Relaxed structures from a DFT study of Sn(NMe2)4 adsorbed on TiN(111), with a full layer of O in the places of the next N, and H on one O in three

They can include metastable forms and reference structures, such as a clean host or a free molecule. Learned potentials proposed many of the starting structures, and made any amorphous part.

A slab (C8H28N40O24SnTi48), relaxed in r2SCAN+rVV10 with the first 48 atoms held:
149
Lattice="10.3475 0 0 -5.1737 8.9612 0 0 0 34" pbc="T T F"
O 1.725 0 5
O 6.898 0 5
O -0.862 1.494 5
O 4.311 1.494 5
O 1.725 2.987 5
O 6.898 2.987 5
O -0.862 4.481 5
O 4.311 4.481 5
O -3.449 5.974 5
O 1.725 5.974 5
O -0.862 7.468 5
O 4.311 7.468 5
Ti 3.449 0 5.95
Ti 8.623 0 5.95
Ti 0.862 1.494 5.95
Ti 6.036 1.494 5.95
Ti -1.725 2.987 5.95
Ti 3.449 2.987 5.95
Ti 0.862 4.481 5.95
Ti 6.036 4.481 5.95
Ti -1.725 5.974 5.95
Ti 3.449 5.974 5.95
Ti -4.311 7.468 5.95
Ti 0.862 7.468 5.95
N 0 0 7.17
N 5.174 0 7.17
N 2.587 1.494 7.17
N 7.761 1.494 7.17
N 0 2.987 7.17
N 5.174 2.987 7.17
N -2.587 4.481 7.17
N 2.587 4.481 7.17
N 0 5.974 7.17
N 5.174 5.974 7.17
N -2.587 7.468 7.17
N 2.587 7.468 7.17
Ti 1.725 0 8.389
Ti 6.898 0 8.389
Ti -0.862 1.494 8.389
Ti 4.311 1.494 8.389
Ti 1.725 2.987 8.389
Ti 6.898 2.987 8.389
Ti -0.862 4.481 8.389
Ti 4.311 4.481 8.389
Ti -3.449 5.974 8.389
Ti 1.725 5.974 8.389
Ti -0.862 7.468 8.389
Ti 4.311 7.468 8.389
N 0.862 1.495 9.617
N 6.035 1.499 9.617
N -1.718 2.986 9.616
N 3.454 2.989 9.617
N 0.86 4.476 9.616
N 6.035 4.48 9.614
N -1.725 5.976 9.614
N 3.446 5.979 9.617
N -4.31 7.468 9.613
N 0.864 7.469 9.615
N -1.726 8.96 9.611
N 3.446 8.957 9.615
Ti 5.173 0.003 10.836
Ti 2.59 1.496 10.838
Ti 7.763 1.494 10.845
Ti 2.586 4.481 10.847
Ti 7.764 4.472 10.833
Ti 0.002 5.97 10.838
Ti 5.166 5.973 10.835
Ti 5.168 8.96 10.838
Ti 0.007 2.981 10.858
Ti 5.179 2.998 10.857
Ti -2.586 7.469 10.855
Ti 2.578 7.469 10.857
N -0.858 1.505 12.07
N 4.311 1.493 12.073
N 1.71 2.992 12.072
N 6.883 2.984 12.069
N -0.861 4.48 12.074
N 4.317 4.465 12.071
N -3.448 5.979 12.055
N 1.732 5.984 12.069
N -0.872 7.469 12.057
N 4.309 7.468 12.075
N -3.445 8.955 12.058
N 1.736 8.95 12.07
Ti 0.9 1.424 13.236
Ti 6.073 1.416 13.246
Ti 3.364 2.98 13.249
Ti 8.537 2.995 13.244
Ti 6.08 4.552 13.245
Ti 3.496 5.904 13.242
Ti 0.78 7.466 13.236
Ti 3.459 0.014 13.279
Ti 8.676 0.073 13.258
Ti 0.9 4.563 13.257
Ti -1.715 5.962 13.266
Ti 6.019 7.475 13.275
O 2.592 1.482 14.284
O 7.761 1.49 14.281
O 2.586 4.478 14.285
O 7.759 4.48 14.279
O -0.011 5.977 14.299
O 5.184 5.972 14.281
O -2.599 7.467 14.312
O -5.169 8.951 14.3
O -0.004 8.957 14.281
O -0.004 2.991 14.379
O 5.173 2.985 14.383
O 2.581 7.465 14.378
H -0.024 2.986 15.339
H 5.171 2.982 15.344
H 2.553 7.471 15.338
H -2.653 7.425 15.854
H 1.715 1.217 16.287
H -1.448 5.471 16.327
H 4.806 6.726 16.268
H -0.383 7.572 16.308
H 7.206 5.3 16.809
H 3.96 0.073 16.853
H 0.144 1.743 16.924
N -2.38 7.271 16.888
C -2.203 5.803 17.041
C -1.079 7.971 17.047
C 1.226 1.705 17.133
H 3.542 5.873 17.144
H 3.522 7.653 17.087
H 1.609 2.734 17.172
C 4.178 6.768 17.16
H -1.887 5.577 18.061
H -0.699 7.814 18.058
N 1.52 1.035 18.393
N 4.97 6.78 18.384
Sn -3.73 7.967 18.409
H -0.242 1.759 19.379
C 0.848 1.676 19.515
H 3.436 7.73 19.541
H 1.239 2.695 19.631
H 3.514 5.964 19.64
C 4.126 6.872 19.567
N -2.816 7.472 20.127
H 3.417 0.316 20.237
H 6.71 5.543 20.172
H 1.04 1.136 20.445
H 4.729 6.945 20.474
H -1.929 5.617 20.64
C -2.894 6.146 20.696
H -0.804 7.848 20.676
C -1.804 8.306 20.734
H -3.178 6.185 21.759
H -2.019 8.479 21.799

A slab (C8H28N40O24SnTi48), relaxed in r2SCAN+rVV10 with the first 48 atoms held:
149
Lattice="10.3475 0 0 -5.1737 8.9612 0 0 0 34" pbc="T T F"
O 1.725 0 5
O 6.898 0 5
O -0.862 1.494 5
O 4.311 1.494 5
O 1.725 2.987 5
O 6.898 2.987 5
O -0.862 4.481 5
O 4.311 4.481 5
O -3.449 5.974 5
O 1.725 5.974 5
O -0.862 7.468 5
O 4.311 7.468 5
Ti 3.449 0 5.95
Ti 8.623 0 5.95
Ti 0.862 1.494 5.95
Ti 6.036 1.494 5.95
Ti -1.725 2.987 5.95
Ti 3.449 2.987 5.95
Ti 0.862 4.481 5.95
Ti 6.036 4.481 5.95
Ti -1.725 5.974 5.95
Ti 3.449 5.974 5.95
Ti -4.311 7.468 5.95
Ti 0.862 7.468 5.95
N 0 0 7.17
N 5.174 0 7.17
N 2.587 1.494 7.17
N 7.761 1.494 7.17
N 0 2.987 7.17
N 5.174 2.987 7.17
N -2.587 4.481 7.17
N 2.587 4.481 7.17
N 0 5.974 7.17
N 5.174 5.974 7.17
N -2.587 7.468 7.17
N 2.587 7.468 7.17
Ti 1.725 0 8.389
Ti 6.898 0 8.389
Ti -0.862 1.494 8.389
Ti 4.311 1.494 8.389
Ti 1.725 2.987 8.389
Ti 6.898 2.987 8.389
Ti -0.862 4.481 8.389
Ti 4.311 4.481 8.389
Ti -3.449 5.974 8.389
Ti 1.725 5.974 8.389
Ti -0.862 7.468 8.389
Ti 4.311 7.468 8.389
N 8.622 -0.001 9.611
N 0.862 1.499 9.617
N 6.037 1.494 9.616
N -1.719 2.988 9.617
N 3.455 2.986 9.617
N 0.861 4.48 9.614
N 6.035 4.476 9.616
N -1.729 5.979 9.616
N 3.448 5.976 9.612
N -4.31 7.469 9.615
N 0.863 7.469 9.614
N -1.727 8.957 9.616
Ti 0.002 0.004 10.838
Ti 2.586 1.494 10.847
Ti 7.763 1.497 10.84
Ti -2.584 4.48 10.845
Ti 2.591 4.472 10.83
Ti -0.011 5.974 10.833
Ti 5.174 5.97 10.835
Ti -0.005 8.96 10.841
Ti 0.007 2.998 10.86
Ti 5.181 2.98 10.856
Ti -2.595 7.471 10.857
Ti 2.588 7.471 10.854
N -0.862 1.493 12.075
N 4.318 1.505 12.072
N 1.71 2.984 12.07
N 6.884 2.99 12.073
N -0.857 4.467 12.071
N 4.314 4.479 12.07
N -3.44 5.983 12.069
N 1.727 5.978 12.051
N -0.864 7.468 12.077
N 4.303 7.469 12.054
N -3.438 8.952 12.072
N 1.728 8.955 12.059
Ti 6.08 1.422 13.247
Ti 3.367 2.994 13.241
Ti 8.54 2.981 13.249
Ti 0.903 4.553 13.239
Ti -1.671 5.905 13.249
Ti 5.955 7.47 13.234
Ti 8.63 0.012 13.275
Ti 3.497 0.075 13.258
Ti 0.898 1.415 13.252
Ti 6.078 4.559 13.254
Ti 3.467 5.962 13.265
Ti 0.844 7.473 13.274
O 2.586 1.497 14.286
O 7.764 1.488 14.287
O -2.586 4.481 14.284
O 2.59 4.496 14.276
O 0.013 5.971 14.289
O 5.168 5.972 14.282
O 2.579 7.45 14.298
O 0.005 8.952 14.296
O 5.165 8.954 14.294
O 0.001 2.987 14.384
O 5.171 2.987 14.385
O -2.597 7.467 14.378
H -0.002 2.987 15.345
H 5.171 2.978 15.346
H -2.649 7.464 15.338
H 2.543 7.254 15.837
H 2.506 4.031 16.282
H -0.298 7.564 16.301
H 4.737 7.826 16.315
H 8.174 0.493 16.386
H -1.395 6.231 16.664
H 4.439 6.147 16.791
H 6.543 0.059 16.899
N 2.752 7.42 16.877
C 4.212 7.185 17.028
H 1.368 2.947 17.114
C -0.945 7.148 17.074
C 2.428 8.854 17.096
C 2.332 3.477 17.206
H 3.102 2.698 17.285
H -1.746 7.88 17.264
H 7.846 0.172 18.122
H 4.515 7.421 18.051
Sn 1.68 6.24 18.323
N -0.233 6.924 18.323
N 2.388 4.334 18.381
H -1.526 5.356 19.01
C -1.085 6.311 19.331
H 1.077 3.095 19.532
C 2.054 3.601 19.593
H -1.915 6.992 19.561
H 2.811 2.825 19.762
H 4.03 5.678 20.107
N 2.369 6.956 20.072
H 0.869 8.408 20.226
H -0.528 6.143 20.258
H 2.047 4.259 20.463
H 7.649 0.005 20.733
C 3.617 6.524 20.658
H 4.369 7.329 20.657
C 1.788 8.104 20.729
H 3.481 6.213 21.704
H 1.546 7.881 21.779

A slab (C8H28N40O24SnTi48), relaxed in r2SCAN+rVV10 with the first 48 atoms held:
149
Lattice="10.3475 0 0 -5.1737 8.9612 0 0 0 34" pbc="T T F"
O 1.725 0 5
O 6.898 0 5
O -0.862 1.494 5
O 4.311 1.494 5
O 1.725 2.987 5
O 6.898 2.987 5
O -0.862 4.481 5
O 4.311 4.481 5
O -3.449 5.974 5
O 1.725 5.974 5
O -0.862 7.468 5
O 4.311 7.468 5
Ti 3.449 0 5.95
Ti 8.623 0 5.95
Ti 0.862 1.494 5.95
Ti 6.036 1.494 5.95
Ti -1.725 2.987 5.95
Ti 3.449 2.987 5.95
Ti 0.862 4.481 5.95
Ti 6.036 4.481 5.95
Ti -1.725 5.974 5.95
Ti 3.449 5.974 5.95
Ti -4.311 7.468 5.95
Ti 0.862 7.468 5.95
N 0 0 7.17
N 5.174 0 7.17
N 2.587 1.494 7.17
N 7.761 1.494 7.17
N 0 2.987 7.17
N 5.174 2.987 7.17
N -2.587 4.481 7.17
N 2.587 4.481 7.17
N 0 5.974 7.17
N 5.174 5.974 7.17
N -2.587 7.468 7.17
N 2.587 7.468 7.17
Ti 1.725 0 8.389
Ti 6.898 0 8.389
Ti -0.862 1.494 8.389
Ti 4.311 1.494 8.389
Ti 1.725 2.987 8.389
Ti 6.898 2.987 8.389
Ti -0.862 4.481 8.389
Ti 4.311 4.481 8.389
Ti -3.449 5.974 8.389
Ti 1.725 5.974 8.389
Ti -0.862 7.468 8.389
Ti 4.311 7.468 8.389
N 8.624 0.001 9.608
N 0.862 1.498 9.613
N 6.034 1.492 9.611
N -1.726 2.99 9.61
N 3.446 2.987 9.614
N 0.863 4.482 9.613
N 6.033 4.477 9.611
N -1.724 5.976 9.614
N 3.451 5.973 9.612
N -4.308 7.468 9.613
N 0.866 7.467 9.611
N -1.725 8.96 9.616
Ti 2.585 1.486 10.838
Ti 7.761 1.493 10.814
Ti -0.007 2.996 10.838
Ti 5.168 2.979 10.838
Ti -2.591 4.489 10.838
Ti 2.585 4.482 10.824
Ti -0.001 5.981 10.839
Ti 5.183 5.974 10.833
Ti -2.585 7.467 10.833
Ti 2.597 7.468 10.834
Ti -5.169 8.96 10.83
Ti -0.002 8.954 10.833
N 4.299 7.465 12.047
N 1.729 0.001 12.072
N 6.892 -0.001 12.055
N -0.857 1.49 12.058
N 4.312 1.507 12.056
N 1.728 2.983 12.071
N 6.9 2.993 12.057
N -0.852 4.47 12.056
N 4.311 4.482 12.066
N -3.446 5.973 12.069
N 1.72 5.972 12.066
N -0.865 7.47 12.075
Ti 3.502 0.071 13.249
Ti -1.686 5.909 13.235
Ti 5.971 7.468 13.215
Ti 8.619 0.013 13.259
Ti 0.867 1.491 13.316
Ti 6.04 1.508 13.262
Ti 3.452 3.002 13.315
Ti 8.617 2.981 13.273
Ti 0.867 4.481 13.303
Ti 6.039 4.497 13.309
Ti 3.442 5.976 13.278
Ti 0.863 7.466 13.302
O 5.191 0.002 14.278
O 2.581 1.489 14.264
O 7.756 1.485 14.26
O -0.011 2.981 14.255
O 5.173 2.987 14.251
O 2.583 4.48 14.262
O 7.759 4.468 14.276
O 0.001 5.972 14.269
O 5.17 5.98 14.269
O 2.592 7.481 14.272
O 5.166 8.944 14.262
O -2.584 7.465 14.375
H -2.583 7.444 15.337
H 4.364 7.573 15.808
H 6.679 0.403 15.922
H -1.203 3.804 16.105
H 6.789 2.702 16.369
H 2.56 6.372 16.581
H 0.771 5.052 16.665
H 4.008 5.375 16.664
H 5.204 2.076 16.844
H 0.991 3.299 16.764
H 6.157 6.4 16.763
N 4.331 7.465 16.821
N 6.793 0.665 16.901
H -4.044 8.161 17.038
C 6.275 2.036 17.061
N -0.983 3.92 17.091
H -1.493 5.995 17.109
C 3.521 6.265 17.078
Sn 9.142 0.913 17.206
C 0.453 4.145 17.197
C 5.714 7.266 17.266
H 7.534 4.85 17.457
H -0.215 8.752 17.482
C -1.75 5.04 17.602
H 1.192 7.67 17.556
C 0.852 8.69 17.728
H 6.459 2.358 18.089
H 3.378 6.129 18.15
H 0.732 4.239 18.251
H 5.735 7.107 18.345
H -1.564 5.157 18.674
H 0.992 8.946 18.778
N 8.913 0.763 19.268
H 3.017 7.763 19.423
H -0.665 2.7 19.467
C -0.918 1.836 20.087
C 3.411 8.562 20.052
H -0.015 1.543 20.648
H 4.283 8.16 20.596
H 8.688 2.168 20.832
H 2.646 8.785 20.815

A slab (C8H28N40O24SnTi48), relaxed in r2SCAN+rVV10 with the first 48 atoms held:
149
Lattice="10.3475 0 0 -5.1737 8.9612 0 0 0 34" pbc="T T F"
O 1.725 0 5
O 6.898 0 5
O -0.862 1.494 5
O 4.311 1.494 5
O 1.725 2.987 5
O 6.898 2.987 5
O -0.862 4.481 5
O 4.311 4.481 5
O -3.449 5.974 5
O 1.725 5.974 5
O -0.862 7.468 5
O 4.311 7.468 5
Ti 3.449 0 5.95
Ti 8.623 0 5.95
Ti 0.862 1.494 5.95
Ti 6.036 1.494 5.95
Ti -1.725 2.987 5.95
Ti 3.449 2.987 5.95
Ti 0.862 4.481 5.95
Ti 6.036 4.481 5.95
Ti -1.725 5.974 5.95
Ti 3.449 5.974 5.95
Ti -4.311 7.468 5.95
Ti 0.862 7.468 5.95
N 0 0 7.17
N 5.174 0 7.17
N 2.587 1.494 7.17
N 7.761 1.494 7.17
N 0 2.987 7.17
N 5.174 2.987 7.17
N -2.587 4.481 7.17
N 2.587 4.481 7.17
N 0 5.974 7.17
N 5.174 5.974 7.17
N -2.587 7.468 7.17
N 2.587 7.468 7.17
Ti 1.725 0 8.389
Ti 6.898 0 8.389
Ti -0.862 1.494 8.389
Ti 4.311 1.494 8.389
Ti 1.725 2.987 8.389
Ti 6.898 2.987 8.389
Ti -0.862 4.481 8.389
Ti 4.311 4.481 8.389
Ti -3.449 5.974 8.389
Ti 1.725 5.974 8.389
Ti -0.862 7.468 8.389
Ti 4.311 7.468 8.389
N 3.448 0 9.615
N 0.859 1.498 9.617
N 6.035 1.496 9.613
N -1.723 2.988 9.616
N 3.45 2.987 9.614
N 0.86 4.477 9.617
N 6.035 4.48 9.611
N -1.726 5.981 9.616
N 3.45 5.975 9.616
N -4.306 7.47 9.617
N 0.868 7.467 9.617
N 3.448 8.957 9.616
Ti 0.001 0.001 10.849
Ti 2.578 1.494 10.837
Ti 7.762 1.488 10.835
Ti -2.583 4.487 10.835
Ti 2.583 4.48 10.84
Ti -0.001 5.975 10.845
Ti 5.176 5.979 10.838
Ti 0.004 8.956 10.833
Ti -0.01 2.989 10.856
Ti 5.173 2.989 10.854
Ti -2.583 7.478 10.861
Ti 2.594 7.461 10.855
N 6.898 0 12.072
N -0.853 1.503 12.071
N 4.313 1.5 12.057
N 1.725 2.986 12.078
N 6.892 2.984 12.053
N -0.852 4.471 12.07
N 4.312 4.473 12.058
N -3.448 5.977 12.073
N 1.73 5.986 12.069
N -0.878 7.464 12.069
N 4.297 7.471 12.072
N -3.446 8.948 12.073
Ti 3.488 0.07 13.237
Ti 8.543 2.99 13.234
Ti 3.491 5.905 13.241
Ti 0.778 7.474 13.238
Ti 8.66 0.077 13.25
Ti 0.914 1.423 13.254
Ti 6.043 1.478 13.279
Ti 3.435 2.99 13.288
Ti 6.045 4.497 13.259
Ti 0.91 4.554 13.253
Ti -1.69 5.894 13.251
Ti 5.95 7.461 13.251
O 5.172 0.007 14.283
O 10.342 0 14.286
O 2.591 1.496 14.292
O 7.745 1.495 14.286
O 5.184 2.979 14.298
O 2.588 4.478 14.287
O 7.753 4.47 14.285
O -0.002 5.975 14.282
O 5.172 5.961 14.294
O -0.002 2.986 14.385
O -2.588 7.463 14.386
O 2.585 7.467 14.384
H 0.003 2.997 15.346
H -2.575 7.48 15.346
H 2.59 7.462 15.345
H 5.523 3.165 15.83
H 0.524 7.908 16.233
H 3.561 0.352 16.252
H 8.373 1.99 16.33
H 6.129 5.385 16.347
H 3.866 4.721 16.4
H 3.415 3.056 16.742
N 5.485 3.455 16.856
H 7.428 4.29 16.856
C 4.073 3.87 17.05
H 9.095 0.571 17.074
C 6.405 4.602 17.057
C 3.587 0.156 17.33
C 8.828 1.624 17.252
C 0.512 7.911 17.328
H -0.577 2.166 17.428
H -2.098 8.164 17.533
H 0.043 6.976 17.661
H 1.539 7.919 17.709
H 3.011 0.938 17.832
N 4.936 0.076 17.88
H 3.9 4.129 18.096
H 6.313 4.967 18.081
Sn 5.949 1.794 18.192
N 7.952 1.809 18.396
H 8.73 0.17 19.524
C 8.498 1.242 19.616
H -0.914 1.757 19.87
N 5.293 2.438 19.986
H 3.726 1.057 20.094
H 6.778 3.902 20.196
H 3.196 2.749 20.254
H 5.125 4.542 20.334
H 7.803 1.374 20.448
C 4 2.034 20.495
C 5.772 3.677 20.557
H 4.038 1.948 21.589
H 5.824 3.591 21.651

A slab (C8H28N40O24SnTi48), relaxed in r2SCAN+rVV10 with the first 48 atoms held:
149
Lattice="10.3475 0 0 -5.1737 8.9612 0 0 0 34" pbc="T T F"
O 1.725 0 5
O 6.898 0 5
O -0.862 1.494 5
O 4.311 1.494 5
O 1.725 2.987 5
O 6.898 2.987 5
O -0.862 4.481 5
O 4.311 4.481 5
O -3.449 5.974 5
O 1.725 5.974 5
O -0.862 7.468 5
O 4.311 7.468 5
Ti 3.449 0 5.95
Ti 8.623 0 5.95
Ti 0.862 1.494 5.95
Ti 6.036 1.494 5.95
Ti -1.725 2.987 5.95
Ti 3.449 2.987 5.95
Ti 0.862 4.481 5.95
Ti 6.036 4.481 5.95
Ti -1.725 5.974 5.95
Ti 3.449 5.974 5.95
Ti -4.311 7.468 5.95
Ti 0.862 7.468 5.95
N 0 0 7.17
N 5.174 0 7.17
N 2.587 1.494 7.17
N 7.761 1.494 7.17
N 0 2.987 7.17
N 5.174 2.987 7.17
N -2.587 4.481 7.17
N 2.587 4.481 7.17
N 0 5.974 7.17
N 5.174 5.974 7.17
N -2.587 7.468 7.17
N 2.587 7.468 7.17
Ti 1.725 0 8.389
Ti 6.898 0 8.389
Ti -0.862 1.494 8.389
Ti 4.311 1.494 8.389
Ti 1.725 2.987 8.389
Ti 6.898 2.987 8.389
Ti -0.862 4.481 8.389
Ti 4.311 4.481 8.389
Ti -3.449 5.974 8.389
Ti 1.725 5.974 8.389
Ti -0.862 7.468 8.389
Ti 4.311 7.468 8.389
N 0.861 1.498 9.615
N 6.035 1.497 9.616
N -1.72 2.987 9.616
N 3.454 2.988 9.616
N 0.86 4.477 9.614
N 6.034 4.477 9.613
N -1.726 5.978 9.615
N 3.447 5.979 9.616
N -4.307 7.469 9.616
N 0.867 7.469 9.616
N -1.726 8.958 9.614
N 3.447 8.958 9.614
Ti -0.001 0 10.837
Ti 5.174 0 10.84
Ti 2.586 1.493 10.839
Ti 7.76 1.493 10.841
Ti -2.587 4.48 10.838
Ti 2.587 4.481 10.838
Ti -0.001 5.974 10.838
Ti 5.173 5.974 10.837
Ti 0.001 2.989 10.856
Ti 5.175 2.989 10.856
Ti -2.585 7.47 10.854
Ti 2.588 7.47 10.857
N -0.858 1.502 12.07
N 4.318 1.501 12.069
N 1.712 2.987 12.068
N 6.886 2.986 12.07
N -0.857 4.469 12.069
N 4.317 4.47 12.068
N -3.444 5.982 12.065
N 1.73 5.983 12.069
N -0.875 7.468 12.07
N 4.298 7.468 12.069
N -3.442 8.951 12.068
N 1.731 8.951 12.072
Ti 3.372 2.987 13.246
Ti -1.686 5.904 13.25
Ti 5.958 7.47 13.244
Ti 3.491 0.07 13.257
Ti 8.663 0.07 13.259
Ti 0.902 1.424 13.25
Ti 6.076 1.425 13.257
Ti 8.542 2.988 13.254
Ti 0.902 4.55 13.253
Ti 6.076 4.548 13.251
Ti 3.49 5.904 13.255
Ti 0.784 7.469 13.252
O 2.584 1.489 14.265
O 7.76 1.491 14.274
O 2.581 4.477 14.271
O 7.757 4.481 14.274
O -0.005 5.97 14.263
O 5.175 5.974 14.262
O -0.004 8.957 14.275
O 5.174 8.957 14.273
O 0 2.985 14.387
O 5.172 2.988 14.386
O -2.59 7.464 14.387
O 2.588 7.464 14.386
H 0.006 2.984 15.35
H 5.17 3.007 15.35
H -2.595 7.46 15.35
H 2.607 7.456 15.351
H 6.016 5.104 16.415
H 4.757 7.273 16.378
H 3.203 3.184 16.467
H 1.661 5.766 16.451
H 1.852 2.136 16.901
H 0.067 5.178 16.925
H 0.383 6.914 16.905
H 3.496 1.498 16.955
C 0.835 5.94 17.147
C 2.894 2.396 17.16
C 5.583 4.926 17.408
C 4.378 7.009 17.374
N 4.283 5.566 17.507
H 3.394 7.471 17.511
H 5.489 3.846 17.564
H 5.056 7.471 18.114
H 6.308 5.3 18.153
N 3.042 2.827 18.535
N 1.293 5.897 18.521
Sn 2.978 4.827 18.886
H 1.365 1.716 19.242
H -0.524 5.079 19.279
H 2.942 0.936 19.44
H -0.36 6.837 19.412
C 2.427 1.906 19.469
C 0.197 5.891 19.468
H 2.487 2.287 20.49
H 0.565 5.78 20.49
N 3.353 5.046 20.874
H 2.516 6.976 20.933
H 4.531 3.304 20.961
H 5.433 4.792 21.302
H 4.254 6.942 21.282
C 4.46 4.287 21.429
C 3.306 6.394 21.412
H 4.312 4.137 22.507
H 3.095 6.364 22.489

A slab (C8H28N40O24SnTi48), relaxed in rev-vdW-DF2 with the first 48 atoms held:
149
Lattice="10.362 0 0 -5.181 8.9737 0 0 0 34.0476" pbc="T T F"
O 1.727 0 5.007
O 6.908 0 5.007
O -0.863 1.496 5.007
O 4.317 1.496 5.007
O 1.727 2.991 5.007
O 6.908 2.991 5.007
O -0.863 4.487 5.007
O 4.317 4.487 5.007
O -3.454 5.982 5.007
O 1.727 5.982 5.007
O -0.863 7.479 5.007
O 4.317 7.479 5.007
Ti 3.454 0 5.958
Ti 8.635 0 5.958
Ti 0.863 1.496 5.958
Ti 6.045 1.496 5.958
Ti -1.727 2.991 5.958
Ti 3.454 2.991 5.958
Ti 0.863 4.487 5.958
Ti 6.045 4.487 5.958
Ti -1.727 5.982 5.958
Ti 3.454 5.982 5.958
Ti -4.317 7.479 5.958
Ti 0.863 7.479 5.958
N 0 0 7.18
N 5.181 0 7.18
N 2.591 1.496 7.18
N 7.772 1.496 7.18
N 0 2.991 7.18
N 5.181 2.991 7.18
N -2.591 4.487 7.18
N 2.591 4.487 7.18
N 0 5.982 7.18
N 5.181 5.982 7.18
N -2.591 7.479 7.18
N 2.591 7.479 7.18
Ti 1.727 0 8.401
Ti 6.908 0 8.401
Ti -0.863 1.496 8.401
Ti 4.317 1.496 8.401
Ti 1.727 2.991 8.401
Ti 6.908 2.991 8.401
Ti -0.863 4.487 8.401
Ti 4.317 4.487 8.401
Ti -3.454 5.982 8.401
Ti 1.727 5.982 8.401
Ti -0.863 7.479 8.401
Ti 4.317 7.479 8.401
N 0.862 1.5 9.629
N 6.043 1.5 9.629
N -1.723 2.992 9.629
N 3.459 2.992 9.629
N 0.861 4.483 9.627
N 6.043 4.483 9.627
N -1.728 5.987 9.629
N 3.452 5.987 9.629
N -4.313 7.479 9.629
N 0.868 7.479 9.63
N -1.728 8.97 9.627
N 3.452 8.971 9.627
Ti 0 0 10.852
Ti 5.182 0 10.854
Ti 2.59 1.495 10.853
Ti 7.771 1.495 10.856
Ti 0.001 2.993 10.871
Ti 5.183 2.993 10.871
Ti -2.59 4.486 10.852
Ti 2.591 4.487 10.852
Ti -0.001 5.983 10.853
Ti 5.18 5.982 10.852
Ti -2.589 7.48 10.87
Ti 2.592 7.48 10.872
N -0.859 1.504 12.084
N 4.324 1.504 12.083
N 1.714 2.991 12.083
N 6.896 2.99 12.085
N -0.858 4.476 12.084
N 4.323 4.477 12.082
N -3.448 5.991 12.08
N 1.733 5.991 12.083
N -0.875 7.479 12.084
N 4.304 7.478 12.084
N -3.447 8.963 12.082
N 1.733 8.963 12.087
Ti 3.495 0.07 13.274
Ti 8.676 0.07 13.276
Ti 0.902 1.426 13.267
Ti 6.084 1.427 13.274
Ti 3.377 2.991 13.263
Ti 8.555 2.992 13.271
Ti 0.904 4.555 13.271
Ti 6.085 4.554 13.268
Ti -1.688 5.913 13.268
Ti 3.494 5.912 13.272
Ti 0.785 7.479 13.269
Ti 5.967 7.48 13.262
O 2.588 1.492 14.291
O 7.771 1.493 14.301
O 2.586 4.483 14.298
O 7.768 4.487 14.3
O -0.004 5.979 14.291
O 5.182 5.982 14.291
O -0.004 8.97 14.302
O 5.181 8.969 14.3
O 0.001 2.99 14.412
O 5.18 2.992 14.41
O -2.593 7.475 14.412
O 2.591 7.475 14.412
H 0.007 2.987 15.386
H 5.184 3.009 15.384
H -2.595 7.473 15.386
H 2.609 7.472 15.386
H 6.039 5.103 16.509
H 4.757 7.264 16.491
H 3.184 3.125 16.558
H 1.636 5.726 16.555
H 3.413 1.412 17.029
H 1.786 2.131 17.03
H 0.088 4.995 17.039
H 0.26 6.766 17.029
C 2.856 2.342 17.259
C 0.798 5.825 17.261
C 5.604 4.909 17.508
C 4.372 6.986 17.491
N 4.294 5.537 17.61
H 3.375 7.439 17.626
H 5.522 3.819 17.651
H 5.047 7.455 18.242
H 6.332 5.284 18.262
N 3.071 2.751 18.638
N 1.265 5.819 18.637
Sn 2.99 4.769 19.002
H 1.381 1.667 19.396
H -0.504 4.882 19.411
H 2.957 0.84 19.52
H -0.451 6.662 19.523
C 2.465 1.831 19.585
C 0.17 5.748 19.591
H 2.576 2.195 20.617
H 0.547 5.673 20.621
N 3.391 5 21.006
H 4.618 3.278 21.072
H 2.49 6.913 21.082
H 5.51 4.804 21.331
H 4.259 6.942 21.336
C 4.548 4.279 21.52
C 3.331 6.36 21.526
H 4.457 4.155 22.616
H 3.18 6.337 22.622
